Relaxed structures from a DFT study of interstitial H in amorphous In-Ga oxide (In:Ga = 3:1)

They can include metastable forms and reference structures, such as a clean host or a free molecule. Learned potentials proposed many of the starting structures, and made any amorphous part.

A periodic cell (Ga18HIn54O108, charge +1), relaxed in r2SCAN:
181
Lattice="13.2113 0 0 0 13.2113 0 0 0 13.2113" pbc="T T T"
In 5.383 2.611 0.081
In 6.288 7.598 0.203
O 12.388 11.493 0.23
O 1.806 12.105 0.197
O 11.624 1.099 0.433
O 1.003 1.482 0.641
H 2.247 4.977 0.625
O 12.178 8.736 0.579
In 8.532 9.958 0.648
In 7.868 0.372 0.71
O 9.558 3.594 0.664
O 2.318 4.011 0.75
In 5.453 11.146 0.771
O 7.648 6.019 0.937
O 1.641 6.853 1.049
O 12.2 5.448 1.149
In 2.735 0.401 1.312
In 3.301 8.266 1.339
In 0.75 10.565 1.254
In 10.879 12.356 1.381
O 5.785 4.063 1.471
O 7.342 11.659 1.576
O 6.641 1.608 1.917
Ga 12.84 1.686 1.888
O 5.071 7.083 1.927
O 7.58 8.44 1.855
O 10.206 7.096 1.972
O 4.779 9.702 2.022
O 4.428 12.5 2.111
Ga 0.336 6.184 2.175
O 9.286 0.17 2.257
In 10.693 4.56 2.312
O 9.839 10.533 2.261
Ga 5.056 5.373 2.519
Ga 8.467 6.73 2.467
Ga 2.409 3.587 2.566
In 11.243 8.942 2.58
O 2.221 9.821 2.58
O 12.204 0.125 2.84
O 3.537 1.978 2.751
O 11.587 2.733 2.815
In 7.317 3.337 2.973
O 3.403 5.01 3.143
O 12.802 10.341 3.062
O 0.982 2.478 3.177
O 8.782 4.849 3.16
O 12.871 7.589 3.202
O 1.797 12.7 3.199
Ga 8.518 11.801 3.317
In 5.452 0.632 3.409
In 6.174 8.891 3.366
O 0.9 5.078 3.568
In 3.425 11.247 3.619
In 10.611 1.073 4.061
O 6.039 4.816 4.052
O 8.205 7.272 4.237
In 1.099 8.907 4.157
In 13.202 12.03 4.203
In 2.337 1.205 4.348
O 8.828 2.335 4.27
O 2.921 7.854 4.276
O 7.103 12.735 4.335
O 11.311 5.022 4.409
O 7.877 10.092 4.45
O 9.898 12.271 4.483
In 12.99 3.554 4.649
O 10.757 8.657 4.649
O 4.961 10.364 4.733
O 6.001 2.204 4.753
In 2.416 5.886 4.921
O 5.687 7.645 4.919
O 3.952 13.157 4.915
In 11.897 6.935 5.044
Ga 8.991 8.705 5.103
Ga 5.007 3.672 5.315
O 1.392 10.758 5.268
In 9.742 3.913 5.45
O 11.427 2.483 5.607
O 3.19 3.922 5.554
In 6.95 6.189 5.588
In 7.684 1.206 5.747
O 0.635 7.424 5.709
O 12.171 12.969 5.704
O 1.207 1.915 5.877
In 4.201 8.633 5.867
In 6.685 11.133 5.927
O 0.636 4.434 6.534
O 8.772 5.509 6.513
In 10.315 12.031 6.472
O 5.915 4.55 6.647
O 9.403 0.607 6.795
O 3.286 6.71 6.79
O 8.956 8.366 6.94
O 6.329 13.083 6.939
In 4.265 0.154 7.011
O 8.5 2.882 7.006
O 11.398 6.331 6.994
In 12.778 1.198 7.099
Ga 2.17 3.129 7.131
O 3.884 2.108 7.339
O 5.697 9.759 7.315
O 3.01 9.38 7.405
In 1.421 10.972 7.351
O 8.329 11.222 7.438
In 1.593 7.848 7.52
Ga 12.751 5.299 7.723
O 6.4 6.819 7.708
Ga 9.744 6.822 7.713
O 11.265 10.885 7.823
O 3.23 11.882 7.911
In 4.616 5.63 8.01
In 7.658 4.437 8.148
O 0.471 12.674 8.23
Ga 9.622 1.812 8.263
O 0.346 9.377 8.289
Ga 6.512 8.47 8.41
O 1.061 2.104 8.485
O 11.436 1.794 8.566
O 2.991 4.249 8.551
In 9.594 9.822 8.564
O 0.595 6.485 8.746
Ga 4.169 10.361 8.718
In 7.239 12.602 8.816
O 11.929 4.489 9.106
O 8.912 5.919 9.176
O 10.503 7.931 9.216
O 5.895 4.25 9.262
In 4.382 2.67 9.361
O 8.826 0.622 9.496
O 5.381 11.639 9.503
Ga 1.569 0.447 9.579
O 8.847 3.222 9.58
O 7.863 9.004 9.601
In 12.453 11.378 9.618
O 6.051 1.286 9.705
In 12.555 8.046 9.735
O 5.253 8.832 9.764
O 3.331 0.916 9.987
In 12.815 2.791 10.03
O 4.122 6.324 10.026
In 2.07 5.497 10.088
O 3.045 9.763 10.163
In 10.27 4.597 10.311
O 10.388 10.652 10.343
O 1.172 12.104 10.653
In 8.766 7.448 10.785
Ga 3.739 8.076 10.832
O 7.653 11.912 10.808
In 7.68 1.976 10.875
In 6.401 10.274 10.864
O 11.728 12.919 10.907
O 1.951 7.375 10.962
O 12.897 9.678 11.014
In 9.674 12.554 11.049
In 4.908 0.053 11.09
O 0.829 1.436 11.084
O 1.105 4.054 11.083
In 5.624 5.17 11.117
O 11.249 3.139 11.444
O 4.281 3.568 11.508
O 12.298 6.917 11.545
O 6.89 6.739 11.556
In 2.463 10.913 11.745
O 9.587 5.73 11.965
O 7.101 3.742 12.086
In 2.186 2.699 12.219
In 11.226 10.03 12.229
O 4.556 11.49 12.154
O 9.093 1.158 12.329
O 6.398 0.919 12.431
In 0.034 13.192 12.371
In 0.696 7.82 12.547
O 9.612 8.537 12.471
O 4.328 7.941 12.609
O 6.705 9.674 12.814
O 3.709 1.359 12.918
Ga 10.488 2.302 12.853
Ga 8.333 4.76 13.036
O 9.699 11.518 12.957
O 1.929 9.398 13.137
In 10.992 6.897 13.197

A periodic cell (Ga18HIn54O108, charge +1), relaxed in HSE06:
181
Lattice="13.2113 0 0 0 13.2113 0 0 0 13.2113" pbc="T T T"
In 5.366 2.652 0.038
In 6.284 7.609 0.191
O 12.397 11.494 0.24
O 1.822 12.104 0.236
O 11.613 1.086 0.434
O 9.575 3.607 0.629
O 12.172 8.748 0.567
In 8.531 9.959 0.648
In 7.841 0.402 0.728
O 0.985 1.465 0.672
H 2.2 4.986 0.657
O 2.247 4.023 0.782
In 5.459 11.153 0.768
O 7.654 6.043 0.903
O 1.638 6.864 1.056
O 12.183 5.479 1.164
In 2.737 0.412 1.328
In 3.307 8.278 1.312
In 0.757 10.571 1.263
In 10.875 12.35 1.368
O 5.789 4.057 1.456
O 7.342 11.679 1.546
O 7.558 8.452 1.848
Ga 12.825 1.667 1.902
O 5.046 7.063 1.888
O 10.192 7.145 1.942
O 6.648 1.613 1.958
O 4.792 9.697 1.998
O 4.43 12.506 2.125
O 9.287 0.165 2.247
Ga 0.333 6.193 2.184
In 10.691 4.55 2.294
O 9.831 10.543 2.268
Ga 8.468 6.741 2.443
Ga 5.046 5.363 2.498
Ga 2.378 3.581 2.591
In 11.251 8.949 2.571
O 2.23 9.815 2.585
O 3.498 1.975 2.784
O 11.559 2.726 2.781
O 12.184 0.115 2.855
In 7.315 3.352 2.965
O 8.782 4.856 3.094
O 12.81 10.341 3.057
O 0.95 2.476 3.218
O 3.412 4.982 3.159
O 12.875 7.597 3.208
O 1.791 12.687 3.232
Ga 8.534 11.809 3.323
In 5.452 0.632 3.426
In 6.17 8.906 3.362
O 0.906 5.077 3.571
In 3.429 11.249 3.608
In 10.579 1.1 4.002
O 6.041 4.811 4.032
O 8.199 7.265 4.22
In 1.106 8.901 4.162
In 13.192 12.015 4.215
O 8.81 2.358 4.274
O 2.916 7.856 4.309
O 7.109 12.732 4.336
In 2.322 1.189 4.361
O 11.306 5.012 4.404
O 7.883 10.091 4.454
O 9.897 12.316 4.499
O 10.753 8.629 4.627
In 12.98 3.56 4.668
O 4.957 10.364 4.72
O 5.989 2.193 4.779
In 2.434 5.882 4.914
O 5.691 7.656 4.904
O 3.951 13.16 4.918
In 11.897 6.925 5.039
Ga 8.992 8.69 5.089
Ga 5.013 3.681 5.3
O 1.356 10.727 5.291
In 9.755 3.898 5.464
O 11.416 2.454 5.562
O 3.201 3.921 5.576
In 6.946 6.196 5.576
In 7.682 1.207 5.745
O 0.632 7.39 5.695
O 12.216 12.919 5.758
O 1.236 1.878 5.914
In 4.21 8.636 5.866
In 6.694 11.128 5.926
O 8.766 5.5 6.494
In 10.33 12.058 6.477
O 0.608 4.386 6.556
O 5.921 4.564 6.626
O 9.348 0.581 6.837
O 3.29 6.691 6.782
O 8.981 8.36 6.924
O 6.327 13.068 6.939
In 4.269 0.143 7.001
O 8.523 2.882 7.006
O 11.396 6.304 6.982
In 12.816 1.161 7.12
Ga 2.183 3.108 7.149
O 5.708 9.755 7.294
O 3.872 2.075 7.389
O 3.025 9.353 7.415
In 1.426 10.948 7.367
O 8.328 11.209 7.444
In 1.598 7.824 7.489
Ga 12.753 5.293 7.736
O 6.388 6.827 7.689
Ga 9.752 6.819 7.703
O 11.251 10.907 7.836
O 3.245 11.86 7.891
In 4.618 5.62 7.997
In 7.667 4.431 8.129
Ga 9.626 1.803 8.273
O 0.361 9.335 8.251
O 0.495 12.643 8.277
Ga 6.507 8.47 8.396
O 11.446 1.796 8.536
O 1.066 2.078 8.517
O 3.002 4.242 8.561
In 9.602 9.818 8.556
O 0.607 6.481 8.742
Ga 4.173 10.356 8.723
In 7.269 12.597 8.798
O 11.937 4.492 9.128
O 5.903 4.251 9.234
O 8.923 5.912 9.161
O 10.513 7.931 9.202
In 4.383 2.664 9.386
O 8.829 0.621 9.518
O 5.405 11.626 9.497
Ga 1.582 0.45 9.63
O 8.845 3.216 9.573
O 7.867 8.988 9.585
In 12.421 11.414 9.626
O 6.066 1.296 9.706
In 12.563 8.063 9.717
O 5.258 8.847 9.751
O 3.348 0.91 10.043
In 12.82 2.792 10.03
O 4.13 6.332 10.011
In 2.086 5.5 10.086
O 3.065 9.783 10.191
In 10.263 4.579 10.302
O 10.345 10.666 10.339
O 1.176 12.125 10.713
In 8.773 7.443 10.773
Ga 3.742 8.083 10.828
In 6.438 10.258 10.844
O 7.629 11.933 10.811
In 7.685 1.978 10.878
O 11.708 12.91 10.933
In 4.969 0.021 11.048
O 1.968 7.362 10.977
O 12.855 9.72 10.953
O 0.809 1.448 11.114
O 1.13 4.052 11.073
In 5.651 5.181 11.076
In 9.654 12.545 11.068
O 11.236 3.115 11.423
O 4.309 3.599 11.496
O 6.891 6.75 11.542
O 12.312 6.97 11.548
In 2.481 10.936 11.768
O 9.606 5.739 11.941
O 7.124 3.759 12.06
In 11.226 10.032 12.212
O 4.551 11.534 12.177
O 9.074 1.15 12.345
In 2.147 2.71 12.257
O 6.376 0.953 12.44
In 0.03 13.184 12.384
O 9.612 8.543 12.451
In 0.712 7.811 12.554
O 4.336 7.974 12.6
Ga 10.486 2.288 12.843
O 6.715 9.683 12.797
O 3.671 1.448 12.985
Ga 8.347 4.776 13.018
O 9.717 11.489 12.957
O 1.911 9.407 13.132
In 10.993 6.924 13.186

A periodic cell (Ga18HIn54O108, charge +1), relaxed in r2SCAN:
181
Lattice="13.2113 0 0 0 13.2113 0 0 0 13.2113" pbc="T T T"
In 5.151 2.685 0.086
In 6.264 7.629 0.202
O 12.425 11.529 0.225
O 1.827 12.092 0.235
O 11.673 1.143 0.423
O 1.058 1.505 0.62
O 9.566 3.606 0.645
O 3.111 3.655 0.588
O 12.15 8.779 0.583
In 8.543 9.978 0.604
In 7.809 0.485 0.717
In 5.476 11.144 0.813
O 7.658 6.072 0.894
O 1.612 6.969 1.132
O 12.25 5.492 1.181
In 2.802 0.38 1.279
In 0.744 10.553 1.264
In 10.893 12.4 1.315
O 5.872 4.088 1.404
In 3.302 8.281 1.355
O 7.384 11.716 1.535
O 7.591 8.478 1.827
Ga 12.905 1.752 1.866
O 5.052 7.072 1.91
O 10.187 7.105 1.947
O 6.616 1.614 2.005
O 4.821 9.653 1.998
O 9.318 0.247 2.17
Ga 0.359 6.241 2.247
O 9.834 10.601 2.22
O 4.432 12.458 2.162
Ga 2.657 3.464 2.314
In 10.699 4.627 2.287
Ga 5.065 5.351 2.481
Ga 8.444 6.735 2.454
In 11.204 8.979 2.575
O 2.233 9.875 2.604
O 12.216 0.216 2.841
O 3.642 1.865 2.762
O 11.646 2.812 2.765
In 7.264 3.388 2.994
O 1.09 2.672 3.061
O 8.803 4.873 3.127
O 3.367 4.968 3.066
O 12.772 10.405 3.069
O 12.822 7.674 3.191
O 1.772 12.823 3.19
Ga 8.527 11.817 3.271
In 6.174 8.841 3.369
In 5.447 0.621 3.459
In 3.34 11.328 3.727
O 0.757 5.353 3.841
In 10.534 1.186 3.862
O 6.111 4.895 3.949
In 1.046 8.975 4.142
O 8.79 2.368 4.249
O 8.057 7.314 4.19
In 13.194 12.107 4.175
In 2.332 1.309 4.345
O 2.816 7.852 4.324
O 7.13 12.728 4.331
O 11.271 5.018 4.421
O 7.874 10.111 4.45
O 9.924 12.38 4.393
In 12.99 3.6 4.604
O 10.64 8.576 4.575
O 4.923 10.389 4.74
O 6.004 2.182 4.833
In 2.567 5.827 4.848
O 5.571 7.646 4.928
O 3.904 0.01 4.998
In 11.894 6.943 5.011
Ga 8.92 8.675 5.113
O 1.516 10.88 5.186
In 9.718 3.929 5.422
O 11.426 2.416 5.513
In 6.837 6.14 5.511
O 3.088 3.833 5.579
In 7.726 1.175 5.737
O 1.087 1.981 5.806
Ga 4.857 3.258 5.799
O 0.327 7.929 5.833
In 4.124 8.68 5.864
In 6.663 11.122 5.911
O 12.296 12.691 5.925
In 10.281 11.994 6.361
O 8.68 5.491 6.468
O 0.519 4.488 6.591
O 5.829 4.552 6.63
O 9.436 0.569 6.828
O 3.158 6.711 6.792
O 8.778 8.306 6.94
O 6.366 13.052 6.942
O 8.509 2.859 6.985
O 11.295 6.321 6.956
In 4.315 0.149 7.104
In 12.709 1.205 7.052
Ga 1.958 3.283 7.128
O 11.003 10.22 7.097
O 4.179 2.173 7.235
In 1.424 11.099 7.249
O 5.652 9.781 7.316
O 2.921 9.404 7.421
H 11.937 10.024 7.357
O 8.365 11.226 7.416
In 1.484 7.945 7.505
O 6.325 6.826 7.669
Ga 9.645 6.8 7.674
Ga 12.644 5.371 7.757
O 3.244 11.865 7.887
In 4.562 5.686 7.998
In 7.626 4.424 8.103
Ga 9.612 1.822 8.27
O 0.151 9.698 8.3
O 0.476 12.715 8.298
O 1.039 2.145 8.421
Ga 6.479 8.466 8.378
O 11.433 1.849 8.548
O 2.951 4.249 8.515
In 9.503 9.774 8.538
O 0.508 6.602 8.736
Ga 4.153 10.367 8.741
In 7.262 12.604 8.826
O 5.882 4.292 9.218
O 11.911 4.553 9.169
O 8.858 5.906 9.155
O 10.452 7.911 9.213
In 4.427 2.701 9.322
O 8.848 0.633 9.513
O 8.822 3.217 9.549
O 5.377 11.664 9.518
Ga 1.601 0.489 9.553
O 7.82 8.98 9.594
O 3.402 0.875 9.696
O 6.081 1.27 9.704
O 5.216 8.848 9.736
In 12.461 8.035 9.801
In 12.733 11.351 9.776
In 12.806 2.816 10.019
O 4.092 6.322 10.028
O 10.621 10.742 10.047
In 2.044 5.524 10.078
O 3.013 9.778 10.172
In 10.214 4.588 10.319
O 7.793 11.785 10.709
O 1.314 12.15 10.717
In 8.718 7.425 10.782
Ga 3.721 8.083 10.828
In 7.672 1.998 10.901
In 6.374 10.287 10.864
O 11.83 12.911 10.946
O 0.879 1.468 11.036
O 1.926 7.391 10.952
In 9.763 12.563 10.978
In 4.862 0.114 11.104
O 1.075 4.081 11.065
In 5.632 5.169 11.092
O 12.955 9.61 11.095
O 11.227 3.122 11.418
O 4.293 3.51 11.357
O 6.831 6.788 11.53
O 12.307 6.898 11.583
In 2.565 10.912 11.816
O 7.118 3.804 12.015
O 9.574 5.747 11.962
In 2.205 2.741 12.187
In 11.253 10.048 12.213
O 4.635 11.495 12.159
O 9.11 1.136 12.32
In 0.12 0.026 12.404
O 9.634 8.576 12.394
O 6.372 1.034 12.451
In 0.711 7.807 12.584
O 4.316 8.004 12.595
O 3.689 1.16 12.707
Ga 10.487 2.303 12.848
O 6.72 9.693 12.799
O 9.773 11.476 12.857
Ga 8.312 4.761 13.045
In 10.984 6.92 13.2
O 1.936 9.407 13.152

A periodic cell (Ga18HIn54O108, charge +1), relaxed in HSE06:
181
Lattice="13.2113 0 0 0 13.2113 0 0 0 13.2113" pbc="T T T"
In 5.107 2.725 0.045
In 6.265 7.634 0.195
O 12.432 11.529 0.25
O 1.83 12.091 0.245
O 11.666 1.135 0.419
O 1.047 1.483 0.63
O 9.589 3.615 0.61
O 3.061 3.66 0.589
O 12.151 8.788 0.584
In 8.545 9.977 0.6
In 7.796 0.512 0.731
In 5.479 11.143 0.826
O 7.653 6.071 0.875
O 1.608 6.992 1.142
O 12.24 5.514 1.197
In 2.804 0.375 1.281
In 3.311 8.287 1.333
In 0.756 10.559 1.278
In 10.884 12.398 1.304
O 5.856 4.054 1.395
O 7.383 11.733 1.517
O 7.576 8.479 1.813
Ga 12.895 1.73 1.871
O 5.032 7.05 1.874
O 10.175 7.151 1.915
O 4.837 9.64 1.991
O 6.664 1.607 2.077
O 9.32 0.242 2.161
O 9.827 10.605 2.216
O 4.427 12.457 2.178
Ga 2.65 3.456 2.323
In 10.714 4.607 2.273
Ga 0.357 6.255 2.256
Ga 8.45 6.732 2.432
Ga 5.074 5.338 2.463
In 11.21 8.985 2.57
O 2.239 9.87 2.617
O 12.202 0.205 2.846
O 3.618 1.848 2.762
O 11.643 2.801 2.756
In 7.287 3.401 2.981
O 1.081 2.667 3.069
O 3.396 4.933 3.093
O 8.826 4.873 3.065
O 12.783 10.4 3.075
O 12.822 7.676 3.206
O 1.758 12.813 3.209
Ga 8.521 11.843 3.258
In 6.182 8.844 3.366
In 5.44 0.63 3.469
In 3.329 11.333 3.737
O 0.78 5.341 3.831
In 10.533 1.19 3.857
O 6.162 4.917 3.905
O 8.056 7.304 4.171
In 1.046 8.975 4.152
In 13.182 12.099 4.184
In 2.307 1.302 4.34
O 8.798 2.383 4.26
O 7.12 12.724 4.336
O 11.274 5.02 4.418
O 2.798 7.847 4.37
O 9.901 12.402 4.399
O 7.855 10.096 4.452
In 12.99 3.608 4.606
O 10.629 8.567 4.556
In 2.58 5.814 4.848
O 4.901 10.399 4.754
O 5.986 2.163 4.872
O 5.579 7.662 4.922
O 3.886 0.024 4.993
In 11.878 6.95 5.013
Ga 8.912 8.663 5.097
O 1.497 10.88 5.206
In 9.739 3.917 5.437
O 11.428 2.424 5.498
In 6.832 6.14 5.493
O 3.089 3.826 5.616
In 7.725 1.176 5.729
O 1.085 1.984 5.809
Ga 4.847 3.231 5.847
O 0.303 7.937 5.835
In 4.127 8.682 5.864
In 6.666 11.113 5.913
O 12.275 12.717 5.912
In 10.269 12.008 6.355
O 8.671 5.477 6.451
O 0.503 4.485 6.608
O 5.819 4.564 6.609
O 9.406 0.559 6.837
O 3.15 6.694 6.794
O 8.8 8.297 6.924
O 6.368 13.033 6.948
O 8.52 2.856 6.985
O 11.288 6.305 6.95
In 4.327 0.133 7.07
In 12.719 1.202 7.054
Ga 1.94 3.295 7.142
O 10.998 10.245 7.086
O 4.202 2.144 7.275
O 5.654 9.782 7.319
H 11.928 10.054 7.345
In 1.448 11.088 7.267
O 2.925 9.387 7.428
O 8.362 11.218 7.416
In 1.481 7.939 7.48
O 6.309 6.834 7.653
Ga 9.641 6.792 7.665
Ga 12.642 5.385 7.772
O 3.27 11.861 7.881
In 4.561 5.682 7.988
In 7.631 4.415 8.085
Ga 9.607 1.81 8.274
O 0.152 9.717 8.292
O 0.496 12.708 8.303
O 1.032 2.144 8.425
Ga 6.474 8.463 8.377
O 11.431 1.85 8.528
O 2.957 4.245 8.526
In 9.509 9.768 8.523
O 0.508 6.625 8.74
Ga 4.169 10.37 8.752
In 7.263 12.595 8.828
O 8.86 5.896 9.141
O 5.886 4.284 9.19
O 11.912 4.562 9.182
O 10.456 7.906 9.206
In 4.425 2.694 9.343
O 8.841 0.625 9.521
O 8.816 3.208 9.543
O 5.388 11.658 9.544
Ga 1.595 0.489 9.574
O 7.831 8.965 9.576
O 6.076 1.267 9.743
O 5.23 8.856 9.743
O 3.385 0.893 9.76
In 12.45 8.034 9.806
In 12.732 11.345 9.771
In 12.803 2.821 10.008
O 4.109 6.325 10.018
O 10.62 10.744 10.019
In 2.072 5.521 10.092
O 3.038 9.786 10.193
In 10.202 4.572 10.308
O 7.805 11.769 10.693
O 1.305 12.145 10.733
In 8.729 7.426 10.772
Ga 3.734 8.085 10.831
In 7.673 1.998 10.909
In 6.395 10.281 10.86
O 0.841 1.463 11.044
O 1.098 4.066 11.043
O 1.955 7.368 10.98
In 9.76 12.54 10.97
O 11.822 12.869 10.966
In 4.862 0.126 11.129
In 5.672 5.176 11.052
O 12.935 9.611 11.079
O 11.215 3.102 11.393
O 4.317 3.546 11.358
O 6.843 6.797 11.525
O 12.325 6.924 11.599
In 2.572 10.921 11.824
O 9.596 5.759 11.938
O 7.156 3.831 11.976
In 2.161 2.725 12.208
In 11.265 10.049 12.218
O 4.622 11.53 12.194
O 9.095 1.126 12.325
In 0.111 0.008 12.408
O 9.643 8.584 12.377
O 6.357 1.077 12.484
In 0.725 7.813 12.587
O 4.329 8.033 12.593
O 3.67 1.185 12.718
Ga 10.485 2.289 12.83
O 6.726 9.706 12.794
O 9.786 11.457 12.85
Ga 8.335 4.777 13.025
In 10.989 6.94 13.195
O 1.929 9.419 13.154

A periodic cell (Ga18HIn54O108, charge -1), relaxed in r2SCAN:
181
Lattice="13.2113 0 0 0 13.2113 0 0 0 13.2113" pbc="T T T"
In 5.108 2.731 0.007
In 6.221 7.552 0.112
O 12.369 11.532 0.209
O 1.779 12.077 0.181
O 11.635 1.126 0.416
O 1.013 1.463 0.588
O 3.075 3.598 0.566
O 9.576 3.605 0.638
O 12.151 8.776 0.58
In 8.508 9.958 0.637
In 7.79 0.445 0.741
In 5.439 11.12 0.76
O 7.626 6.022 0.898
O 1.609 6.957 1.126
In 2.771 0.359 1.239
O 12.229 5.479 1.164
In 0.695 10.548 1.233
In 3.29 8.301 1.325
In 10.861 12.39 1.35
O 5.842 3.966 1.485
O 7.331 11.681 1.567
O 7.561 8.426 1.819
Ga 12.878 1.716 1.852
O 5.04 7.089 1.886
O 10.177 7.1 1.959
O 4.76 9.701 2.033
O 6.678 1.546 2.085
O 4.413 12.457 2.119
O 9.289 0.197 2.239
Ga 0.345 6.221 2.224
O 9.81 10.56 2.25
Ga 2.668 3.438 2.307
In 10.694 4.583 2.292
Ga 5.089 5.35 2.436
Ga 8.429 6.705 2.445
In 11.196 8.968 2.578
O 2.191 9.87 2.574
O 3.631 1.828 2.748
O 12.205 0.177 2.823
O 11.654 2.778 2.802
O 1.095 2.63 3.039
In 7.258 3.347 3.033
O 3.391 4.95 3.031
O 12.755 10.391 3.048
O 8.8 4.837 3.123
O 12.816 7.655 3.175
O 1.777 12.77 3.187
In 6.16 8.858 3.327
Ga 8.497 11.811 3.295
In 5.425 0.602 3.461
In 3.364 11.291 3.663
O 0.787 5.297 3.769
O 6.134 4.94 3.931
In 10.595 1.098 4.024
In 1.066 8.934 4.13
O 8.166 7.272 4.21
O 2.883 7.85 4.242
In 13.201 12.07 4.174
In 2.327 1.272 4.33
O 8.827 2.339 4.286
O 11.273 5.034 4.404
O 7.846 10.088 4.432
O 7.097 12.716 4.364
O 9.874 12.296 4.465
In 12.995 3.59 4.58
O 10.708 8.657 4.635
O 4.914 10.395 4.732
O 5.999 2.209 4.814
In 2.567 5.828 4.796
O 5.665 7.679 4.921
In 11.895 6.942 5.011
O 3.901 13.209 5.005
Ga 8.945 8.693 5.083
O 1.417 10.807 5.228
In 9.717 3.933 5.44
O 3.094 3.833 5.548
In 6.878 6.135 5.506
O 11.423 2.5 5.568
O 0.482 7.689 5.745
O 12.152 12.956 5.69
In 7.687 1.194 5.755
O 1.1 1.984 5.785
Ga 4.855 3.269 5.799
In 4.163 8.655 5.827
In 6.658 11.132 5.915
O 8.712 5.517 6.489
In 10.287 12.038 6.451
O 0.526 4.473 6.56
O 5.846 4.549 6.643
O 3.235 6.658 6.714
O 9.413 0.63 6.803
O 8.93 8.384 6.928
In 12.716 1.225 7.045
O 8.461 2.897 7.017
O 11.34 6.342 6.964
O 6.321 13.074 6.956
Ga 1.968 3.281 7.101
In 4.257 0.129 7.155
O 4.177 2.17 7.214
O 5.682 9.761 7.287
In 1.378 10.934 7.318
O 2.987 9.312 7.393
O 8.33 11.243 7.415
In 1.557 7.816 7.486
Ga 12.661 5.337 7.749
O 6.383 6.835 7.669
Ga 9.698 6.836 7.686
O 11.264 10.899 7.796
O 3.209 11.777 7.82
In 4.594 5.692 8.01
In 7.622 4.475 8.156
O 0.461 12.686 8.186
Ga 9.583 1.835 8.281
O 0.345 9.386 8.316
O 1.027 2.141 8.396
Ga 6.507 8.481 8.387
O 2.955 4.241 8.489
In 9.584 9.842 8.54
O 11.411 1.806 8.55
O 0.555 6.493 8.749
Ga 4.158 10.326 8.692
In 7.221 12.604 8.834
O 11.872 4.498 9.119
O 8.911 5.933 9.154
O 10.494 7.954 9.209
In 4.41 2.692 9.297
O 5.866 4.349 9.292
Ga 1.571 0.415 9.499
O 8.809 0.63 9.509
O 5.348 11.646 9.466
O 3.39 0.785 9.577
O 8.816 3.227 9.577
O 7.845 9.063 9.559
In 12.432 11.395 9.599
O 6.049 1.278 9.706
O 5.217 8.852 9.718
In 12.552 8.073 9.754
In 12.783 2.784 9.997
O 4.03 6.378 9.961
In 2.045 5.493 10.089
O 2.992 9.766 10.122
In 10.22 4.6 10.329
O 10.361 10.689 10.318
O 1.183 12.105 10.628
In 8.771 7.497 10.759
Ga 3.681 8.104 10.815
O 7.609 11.93 10.829
In 7.635 1.999 10.913
In 6.34 10.286 10.868
O 11.719 12.944 10.893
O 0.866 1.426 10.987
O 1.901 7.368 10.987
O 12.862 9.728 10.996
In 4.846 0.101 11.092
O 1.031 4.061 11.057
In 9.645 12.568 11.057
In 5.54 5.231 11.196
O 4.17 3.385 11.278
O 11.224 3.115 11.416
O 6.91 6.885 11.43
O 12.274 6.944 11.558
In 2.464 10.896 11.737
O 7.105 3.773 12.022
O 9.575 5.743 11.97
In 2.181 2.694 12.143
O 4.57 11.472 12.114
In 11.207 10.054 12.218
O 9.07 1.147 12.343
In 0.055 13.196 12.331
O 6.334 1.043 12.483
O 9.622 8.564 12.459
In 0.678 7.776 12.6
O 4.299 8.218 12.571
O 3.655 1.112 12.674
Ga 10.47 2.297 12.84
H 4.937 5.63 12.812
O 6.702 9.687 12.807
O 9.696 11.511 12.943
Ga 8.304 4.742 13.027
O 1.865 9.406 13.118
In 10.96 6.919 13.2
